Relaxed crystal structures

BaGdFe2O5 (P4/mmm), relaxed in r2SCAN:
{"group": "P4/mmm", "cell": {"a": 3.929, "c": 7.489}, "sites": [["Ba", "1a", 0, 0, 0], ["Gd", "1b", 0, 0, 0.5], ["Fe", "2h", 0.5, 0.5, 0.2694], ["O", "1c", 0.5, 0.5, 0], ["O", "4i", 0, 0.5, 0.3065]]}

BaFeON (P21), relaxed in r2SCAN:
{"group": "P2_1", "cell": {"a": 5.821, "b": 7.523, "c": 6.084, "beta": 91.09}, "sites": [["Ba", "2a", 0.2078, 0, 0.1035], ["Ba", "2a", 0.2885, 0.2877, 0.6038], ["Fe", "2a", 0.2235, 0.7645, 0.6634], ["Fe", "2a", 0.2865, 0.5254, 0.1806], ["O", "2a", 0.0699, 0.329, 0.2094], ["O", "2a", 0.2937, 0.5632, 0.864], ["N", "2a", 0.193, 0.708, 0.3666], ["N", "2a", 0.4297, 0.9446, 0.7236]]}

BaGaON (P21), no spin, relaxed in r2SCAN:
{"group": "P2_1", "cell": {"a": 5.812, "b": 7.784, "c": 5.882, "beta": 90.01}, "sites": [["Ba", "2a", 0.2112, 0, 0.1204], ["Ba", "2a", 0.2904, 0.2815, 0.6219], ["Ga", "2a", 0.2223, 0.7633, 0.6713], ["Ga", "2a", 0.2792, 0.5228, 0.1915], ["O", "2a", 0.0732, 0.3261, 0.1925], ["O", "2a", 0.2846, 0.5673, 0.8686], ["N", "2a", 0.1653, 0.7085, 0.3631], ["N", "2a", 0.4243, 0.9502, 0.7141]]}

BaLaFe2O5 (P4/mmm), relaxed in r2SCAN+U:
{"group": "P4/mmm", "cell": {"a": 3.992, "c": 7.659}, "sites": [["Ba", "1a", 0, 0, 0], ["La", "1b", 0, 0, 0.5], ["Fe", "2h", 0.5, 0.5, 0.2601], ["O", "1c", 0.5, 0.5, 0], ["O", "4i", 0, 0.5, 0.2962]]}

BaFeN2 (I-42d), relaxed in r2SCAN:
{"group": "I-42d", "cell": {"a": 5.83, "c": 7.117}, "sites": [["Ba", "4b", 0, 0, 0.5], ["Fe", "4a", 0, 0, 0], ["N", "8d", 0.1163, 0.25, 0.125]]}

Ba2Fe2O5 (P4/mmm), relaxed in r2SCAN:
{"group": "P4/mmm", "cell": {"a": 3.967, "c": 8.118}, "sites": [["Ba", "1a", 0, 0, 0], ["Ba", "1b", 0, 0, 0.5], ["Fe", "2h", 0.5, 0.5, 0.2316], ["O", "1c", 0.5, 0.5, 0], ["O", "4i", 0, 0.5, 0.2698]]}

Ba3Fe2O5F2 (I4/mmm), relaxed in r2SCAN:
{"group": "I4/mmm", "cell": {"a": 3.951, "c": 22.866}, "sites": [["Ba", "2b", 0, 0, 0.5], ["Ba", "4e", 0, 0, 0.3259], ["Fe", "4e", 0, 0, 0.0831], ["O", "2a", 0, 0, 0], ["O", "8g", 0, 0.5, 0.0961], ["F", "4e", 0, 0, 0.2054]]}

Ba3Fe2O5F2 (I4/mmm), relaxed in r2SCAN:
{"group": "I4/mmm", "cell": {"a": 4.023, "c": 22.786}, "sites": [["Ba", "2b", 0, 0, 0.5], ["Ba", "4e", 0, 0, 0.3236], ["Fe", "4e", 0, 0, 0.082], ["O", "2a", 0, 0, 0], ["O", "8g", 0, 0.5, 0.0952], ["F", "4d", 0, 0.5, 0.25]]}

Ba3Fe2O5Br2 (I4/mmm), relaxed in r2SCAN:
{"group": "I4/mmm", "cell": {"a": 4.056, "c": 27.101}, "sites": [["Ba", "2b", 0, 0, 0.5], ["Ba", "4e", 0, 0, 0.3551], ["Fe", "4e", 0, 0, 0.0691], ["O", "2a", 0, 0, 0], ["O", "8g", 0, 0.5, 0.0793], ["Br", "4e", 0, 0, 0.2003]]}
